Relaxed surfaces of B5As3S3 (Pna21)

Miller indices refer to the conventional cell with roughly a = 11.3 Å, b = 9.8 Å, c = 5.4 Å. A slab's termination, or an adsorbate's site, needn't be the most stable one. Unless it was free, the lattice is the bulk crystal's, which may come from another functional.

A (010) slab (24 As, 40 B and 24 S atoms), relaxed in r2SCAN+rVV10:
88
Lattice="5.4473 0 0 0 11.4133 0 0 0 32.2285" pbc="T T F"
As 3.409 5.281 6.864
As 0.686 3.21 6.984
S 3.163 10.837 7.037
S 0.67 8.989 7.151
B 2.615 3.519 7.331
B 5.295 4.997 7.462
B 2.397 9.252 7.508
B 2.591 0.35 8.617
As 3.411 2.261 8.644
S 0.674 6.143 8.577
B 0.037 7.965 8.624
S 0.64 0.426 8.691
B 2.626 6.006 8.709
B 0.058 2.251 8.766
As 3.378 7.962 8.774
S 0.644 3.278 10.281
B 2.603 3.366 10.279
S 3.197 5.135 10.263
B 0.019 10.936 10.279
As 3.388 10.921 10.334
As 0.663 8.95 10.384
B 2.747 8.975 10.493
B 0.037 2.433 11.878
As 0.663 0.488 11.981
B 2.738 0.477 12.037
As 3.4 2.459 11.989
S 0.479 6.308 12.061
S 3.356 8.139 12.095
B 5.328 8.082 12.118
As 0.653 3.452 13.571
S 3.362 5.293 13.649
B 5.328 5.381 13.575
B 2.755 9.188 13.587
S 3.361 11.007 13.628
B 2.759 3.473 13.715
As 0.65 9.16 13.73
B 5.327 11.089 13.701
S 0.487 0.6 15.212
S 3.36 2.429 15.207
B 5.33 2.372 15.183
B 2.738 6.181 15.235
As 0.663 6.197 15.295
As 3.394 8.161 15.31
B 0.029 8.14 15.419
B 2.753 3.273 16.809
As 0.671 3.252 16.918
As 3.387 5.216 16.934
B 0.015 5.232 16.994
S 0.636 8.984 17.022
B 2.606 9.042 17.046
S 3.21 10.813 17.016
B 2.604 0.324 18.528
As 3.373 2.253 18.498
B 0.036 7.94 18.513
S 0.638 0.406 18.601
B 0.031 2.226 18.642
S 0.638 6.12 18.58
B 2.604 6.032 18.653
As 3.377 7.961 18.658
S 0.632 3.275 20.133
B 2.604 3.331 20.111
S 3.203 5.105 20.168
As 0.676 8.954 20.24
B 0.015 10.936 20.191
As 3.387 10.925 20.248
B 2.76 8.981 20.351
B 0.024 2.438 21.735
As 3.386 2.463 21.845
As 0.664 0.493 21.894
B 2.742 0.477 21.95
B 5.327 8.048 21.949
S 3.368 8.136 21.948
S 0.473 6.278 21.965
As 0.654 3.451 23.455
B 5.35 5.408 23.52
B 2.782 9.163 23.463
S 3.364 10.987 23.538
B 2.761 3.448 23.604
As 0.688 9.153 23.584
B 5.314 11.063 23.611
S 3.398 5.27 23.652
B 5.12 2.161 24.721
B 2.572 6.416 24.766
B 5.338 7.894 24.898
S 3.394 2.424 25.077
S 0.44 0.576 25.192
As 3.41 8.203 25.245
As 0.685 6.132 25.364

A (210) slab (36 As, 60 B and 36 S atoms), relaxed in r2SCAN+rVV10:
132
Lattice="5.4473 0 0 0 22.7956 0 0 0 27.3676" pbc="T T F"
S 3.432 9.269 6.819
As 3.404 3.199 6.907
S 0.696 5.003 6.916
As 0.691 11.158 6.92
As 3.407 20.388 6.95
As 0.685 22.436 6.888
S 3.168 14.649 7.124
S 0.692 16.55 7.155
B 5.329 20.67 7.336
B 2.607 10.749 7.355
B 5.306 3.543 7.464
B 2.435 4.843 7.548
B 5.162 9.456 7.463
B 2.412 16.262 7.504
B 2.579 22.155 7.452
S 3.397 0.46 8.619
S 0.396 8.197 8.584
B 5.349 0.355 8.737
B 2.746 2.257 8.686
S 3.113 6.035 8.737
As 3.427 11.947 8.747
B 0.051 17.496 8.678
As 3.423 17.526 8.722
As 0.703 19.454 8.673
B 2.76 19.47 8.726
As 0.672 2.288 8.837
B 0.059 12.003 8.751
S 0.646 13.813 8.839
B 2.6 13.852 8.775
B 5.327 9.036 10.217
B 2.586 5.132 10.326
S 3.363 9.061 10.328
S 3.385 20.402 10.296
B 5.344 20.536 10.287
S 0.477 22.303 10.292
As 3.37 3.189 10.441
S 0.622 5.112 10.402
As 0.679 10.931 10.382
B 2.747 10.878 10.411
B 0.053 14.602 10.485
As 3.391 14.728 10.52
As 0.688 16.614 10.472
B 2.773 16.7 10.51
B 0.027 3.294 10.575
B 0.024 6.084 11.929
As 3.39 6.195 11.948
As 0.654 8.057 11.879
B 2.761 8.199 11.933
B 2.778 19.486 11.867
S 3.38 17.669 12.037
As 0.671 19.588 11.958
B 2.597 2.247 12.133
S 0.631 2.335 12.112
B 0.027 11.912 12.07
As 3.401 11.853 12.079
S 0.652 13.731 12.09
B 5.353 17.652 12.113
S 3.215 0.48 12.186
B 2.616 13.745 12.189
B 5.333 8.921 13.632
S 3.366 8.966 13.589
S 0.502 16.735 13.631
As 3.406 20.472 13.617
B 0.007 3.271 13.666
As 3.38 3.321 13.695
As 0.656 5.219 13.672
B 2.73 5.269 13.702
B 2.762 10.779 13.691
S 3.226 14.602 13.737
B 0.039 20.557 13.676
B 2.61 22.415 13.736
As 0.683 10.864 13.75
S 0.642 22.37 13.778
B 5.32 6.293 15.235
S 0.491 8.061 15.182
B 5.34 17.591 15.179
S 3.355 6.205 15.256
S 0.657 13.667 15.33
B 2.629 13.684 15.255
S 3.376 17.605 15.278
B 2.751 19.424 15.297
As 0.677 19.483 15.289
B 0.037 0.341 15.435
As 0.666 2.345 15.419
B 2.747 2.456 15.438
As 3.394 11.748 15.409
As 3.378 0.483 15.489
B 0.054 11.85 15.501
B 2.751 5.246 16.792
As 0.668 16.608 16.848
As 0.646 5.352 16.926
B 0.049 14.636 16.857
As 3.412 14.722 16.895
B 2.776 16.735 16.882
S 3.346 3.429 16.965
B 5.309 3.408 17.041
As 3.402 20.405 16.985
B 0.023 20.458 16.957
S 0.639 22.275 17.04
S 3.201 9.034 17.076
B 2.62 10.8 17.081
S 0.661 10.934 17.072
B 2.603 22.3 17.151
As 3.396 6.253 18.531
S 3.37 17.523 18.528
S 0.389 2.506 18.63
B 2.625 8.185 18.63
B 0.037 11.866 18.642
As 0.7 13.81 18.646
B 5.324 17.484 18.593
B 2.783 19.333 18.617
As 0.704 19.39 18.621
B 0.022 6.284 18.681
S 0.673 8.081 18.749
As 3.427 11.883 18.694
B 2.775 13.84 18.69
S 3.119 0.344 18.783
B 5.159 3.697 19.819
B 2.582 4.998 19.904
B 5.303 9.181 19.915
B 5.136 15.075 19.864
B 2.438 21.88 19.905
B 2.605 10.666 20.032
B 5.331 20.587 20.012
S 3.415 14.786 20.213
S 0.445 16.687 20.243
As 0.683 10.948 20.418
As 3.415 20.178 20.448
S 3.419 3.538 20.452
As 0.68 5.342 20.46
As 3.408 8.9 20.48
S 0.708 22.067 20.549

A (110) slab (24 As, 40 B and 24 S atoms), relaxed in r2SCAN+rVV10 with the first 37 atoms held:
88
Lattice="5.4473 0 0 0 15.0866 0 0 0 28.6358" pbc="T T F"
B 2.749 1.055 11.205
B 0.006 10.927 11.213
As 3.378 10.956 11.276
B 0.026 7.579 11.938
As 0.654 12.765 11.867
B 2.729 12.794 11.93
As 3.366 7.688 12.03
B 0.006 4.537 12.547
As 3.378 4.479 12.509
As 0.661 9.484 12.568
B 2.744 9.568 12.639
S 3.35 1.243 13.02
B 5.321 1.186 13.042
S 0.627 6.242 13.174
B 2.593 6.217 13.278
B 2.744 2.93 13.686
S 3.351 13.167 13.708
B 5.317 13.274 13.698
As 0.661 2.988 13.779
S 0.479 14.961 14.232
S 3.35 9.983 14.404
B 5.321 9.952 14.458
B 2.749 11.751 14.852
S 3.203 6.501 15.024
As 0.642 11.827 14.973
As 3.366 3.26 15.634
S 0.479 8.586 15.583
B 0.026 3.336 15.755
B 2.597 5.134 16.15
S 0.627 5.104 16.203
S 3.203 0.126 16.375
As 3.385 12.099 16.828
B 2.593 1.813 16.909
S 0.627 1.919 16.899
B 0.021 12.157 16.921
B 5.317 8.87 17.329
S 3.351 8.845 17.433
S 3.407 3.733 6.754
B 5.141 3.707 7.405
As 0.67 5.501 7.439
S 3.159 0.014 7.488
B 2.59 4.982 7.714
S 0.38 2.145 8.035
As 3.418 11.925 8.12
B 2.663 13.83 8.631
B 5.293 12.1 8.698
S 0.62 13.771 8.686
S 3.143 8.762 8.836
B 0.035 5.721 9.437
As 3.404 5.673 9.417
B 2.636 10.481 9.416
S 0.645 10.585 9.407
B 5.307 2.42 9.845
S 3.34 2.399 9.963
S 0.624 7.405 10.131
B 2.591 7.472 10.09
B 0.009 14.165 10.492
B 2.727 4.099 10.619
As 0.657 4.167 10.623
As 3.38 14.243 10.574
As 0.64 0.951 11.101
B 2.565 13.901 17.499
S 0.617 13.844 17.6
B 0.015 5.517 17.956
As 3.379 5.583 18.019
B 2.717 10.537 18.054
As 0.65 10.617 18.098
As 0.629 7.387 18.589
B 2.726 7.477 18.637
B 0.005 2.283 18.705
As 3.388 2.337 18.771
As 0.661 4.131 19.362
B 2.735 4.179 19.422
B 0.029 14.082 19.407
As 3.391 14.158 19.495
B 2.543 0.837 19.739
B 0.03 10.977 20.021
As 3.416 10.956 20.048
As 0.623 0.876 20.123
B 2.489 12.662 20.402
S 3.343 7.723 20.486
B 5.326 7.684 20.531
S 0.667 12.703 20.64
B 2.552 9.335 20.784
B 5.1 4.948 20.917
S 3.376 4.574 21.167
As 0.662 9.463 21.308
S 0.411 6.349 21.797

A (230) slab (48 As, 80 B and 48 S atoms), relaxed in r2SCAN+rVV10:
176
Lattice="5.4473 0 0 0 39.5189 0 0 0 23.658" pbc="T T F"
As 3.381 0.017 6.928
As 3.39 29.578 6.939
S 3.42 3.319 7.032
As 3.4 6.656 6.986
As 3.422 13.036 7.017
S 3.202 16.251 6.962
S 3.392 23.109 7.015
S 3.39 26.34 7
As 3.384 36.164 6.952
S 3.124 9.807 7.101
As 3.393 32.844 7.137
S 3.394 19.903 7.156
S 0.669 24.75 7.153
B 5.241 3.312 7.277
B 5.117 23.24 7.323
B 5.113 26.242 7.307
B 5.294 39.485 7.321
B 5.269 36.112 7.426
B 5.287 6.677 7.516
B 5.263 29.609 7.492
B 5.299 13.105 7.613
B 5.115 19.873 7.581
B 5.274 32.721 7.637
S 0.753 31.161 7.679
As 0.7 1.665 7.896
As 0.714 4.937 7.93
B 2.778 4.912 7.948
S 0.629 14.75 7.892
B 2.673 14.817 7.87
B 2.811 21.545 7.923
B 2.801 27.868 7.944
B 2.789 1.732 7.986
B 2.633 11.379 8.025
S 0.647 11.482 8.039
S 0.492 18.302 7.971
As 0.681 21.605 8.029
As 0.719 37.822 7.955
B 2.789 37.854 8.013
S 0.632 8.212 8.103
B 2.628 8.285 8.073
As 0.705 27.868 8.055
B 2.697 31.145 8.115
As 0.724 34.468 8.146
B 2.8 34.561 8.136
B 0.015 14.81 9.741
S 3.382 1.632 9.809
B 5.316 18.202 9.772
B 5.332 1.555 9.901
As 3.399 4.905 9.905
B 0 11.479 9.883
As 3.378 11.496 9.938
As 3.388 14.87 9.852
S 3.357 18.168 9.874
As 3.387 21.501 9.945
As 3.373 27.863 9.938
S 3.144 31.175 9.916
S 3.385 37.911 9.868
B 5.326 38.017 9.933
B 0.02 4.97 9.963
B 0.007 8.094 9.957
As 3.362 8.188 10.03
B 0.021 21.536 10.031
S 3.17 24.641 10.046
S 3.384 34.658 9.984
B 0.022 27.905 10.079
B 5.331 34.623 10.105
As 0.651 16.523 10.712
B 2.793 36.307 10.747
S 0.527 0.038 10.757
B 2.783 3.166 10.779
As 0.66 13.187 10.834
B 2.761 16.615 10.833
B 2.739 19.731 10.835
S 0.622 29.573 10.805
B 2.587 29.607 10.776
As 0.696 3.215 10.892
S 0.644 6.526 10.867
As 0.661 9.819 10.944
B 2.735 13.197 10.915
As 0.662 19.779 10.865
B 2.605 26.197 10.922
S 0.633 26.306 10.922
S 0.491 33.062 10.93
As 0.679 36.369 10.906
B 2.609 6.494 10.958
B 2.742 9.885 11.034
S 0.633 23.057 11.007
B 2.605 23.123 11.004
B 0.019 29.634 12.624
S 3.215 6.457 12.728
S 3.357 13.213 12.736
B 5.328 13.321 12.736
B 5.329 16.396 12.654
S 3.357 16.461 12.651
B 0.012 26.322 12.743
As 3.385 29.7 12.714
B 5.332 33.025 12.7
As 3.403 3.15 12.752
As 3.386 19.74 12.793
B 0.016 19.787 12.823
B 0.038 22.904 12.825
As 3.384 26.332 12.824
S 3.368 32.993 12.791
As 3.419 36.304 12.766
B 0.069 3.212 12.911
S 3.345 9.946 12.853
B 5.311 9.912 12.882
As 3.374 22.996 12.946
B 0.06 36.353 12.879
S 3.251 39.481 12.901
B 2.608 4.896 13.553
B 2.745 11.614 13.579
S 0.447 14.878 13.612
B 2.744 17.983 13.627
As 0.639 31.331 13.628
B 2.603 1.502 13.725
S 0.661 4.861 13.674
S 0.42 8.344 13.742
As 0.649 11.656 13.72
As 0.664 18.018 13.713
As 0.654 28.023 13.72
B 2.731 31.425 13.701
B 2.743 34.549 13.695
S 0.662 1.608 13.79
S 0.633 21.351 13.784
As 0.665 24.649 13.806
B 2.724 28.04 13.775
As 0.675 34.614 13.753
S 0.658 37.887 13.849
B 2.608 37.964 13.757
B 2.593 21.317 13.886
B 2.739 24.708 13.917
B 0.076 4.958 15.522
As 3.447 5.051 15.512
B 5.421 8.374 15.543
B 0.066 1.665 15.645
As 3.428 11.651 15.603
As 3.404 17.914 15.629
S 3.371 28.037 15.619
B 5.357 28.14 15.633
B 5.352 31.234 15.585
S 3.355 31.307 15.555
As 3.443 1.696 15.703
B 0.077 11.651 15.714
B 0.087 17.974 15.735
S 3.216 21.217 15.687
B 0.054 34.607 15.71
As 3.438 34.582 15.728
B 0.065 37.787 15.673
B 5.397 24.702 15.788
S 3.353 24.769 15.766
As 3.424 37.854 15.762
B 2.55 6.798 16.021
S 3.476 8.358 15.979
B 2.575 26.414 16.045
B 2.391 19.646 16.077
B 2.564 32.842 16.142
B 2.546 3.406 16.232
B 2.539 9.909 16.166
B 2.571 0.034 16.338
B 2.394 16.278 16.335
B 2.39 13.276 16.351
B 2.517 36.207 16.382
As 0.669 6.675 16.521
S 3.392 14.769 16.505
S 0.671 19.616 16.502
S 0.668 16.41 16.643
As 0.698 26.483 16.641
S 0.4 29.712 16.557
S 0.696 36.2 16.627
As 0.66 3.355 16.706
As 0.666 9.941 16.719
S 0.666 13.178 16.658
S 0.478 23.268 16.696
As 0.677 32.863 16.672
As 0.657 39.502 16.73
